Relaxed crystal structures

CrSbO3 (Pnma), relaxed in r2SCAN+U:
{"group": "Pnma", "cell": {"a": 5.703, "b": 7.654, "c": 5.222}, "sites": [["Sb", "4c", 0.0291, 0.25, 0.4879], ["Cr", "4a", 0, 0, 0], ["O", "4c", 0.4777, 0.25, 0.6194], ["O", "8d", 0.1886, 0.5478, 0.6706]]}
